Relaxed structures: P63/mmc Zn(0001) on Fm-3m Ir(111)

1 cell of Zn(0001) on 1 of Ir(111), with [1-210] along [10-1]; the film is strained by +3.1% and +3.1% in the plane and −6.8% along its normal. The learned potential PET-MAD placed the film on the substrate, for up to three pairs of terminations. DFT then relaxed up to 6 Å on each side of the interface, with the rest of the substrate held and the rest of the film rigid, and the same atoms of each slab alone.

The interface (Ir6Zn5), relaxed in r2SCAN+rVV10:
11
Lattice="2.71 0 0 -1.355 2.347 0 0 0 35.84" pbc="T T F"
Ir 1.359 0.781 6.988
Ir 0.003 1.563 9.152
Ir 0 0 11.354
Ir 1.347 0.787 13.571
Ir -0.008 1.569 15.778
Ir 2.69 0.011 17.981
Zn 1.34 0.79 20.099
Zn 2.702 0.003 22.281
Zn 1.346 0.785 24.479
Zn 2.7 0.002 26.674
Zn 1.341 0.784 28.956

The strained slab of P63/mmc Zn(0001) alone (Zn5), relaxed in r2SCAN+rVV10:
5
Lattice="2.71 0 0 -1.355 2.347 0 0 0 22.4" pbc="T T F"
Zn 1.35 0.774 6.633
Zn 1.353 2.337 8.951
Zn 1.353 0.772 11.199
Zn 1.352 2.336 13.394
Zn 1.348 0.771 15.676
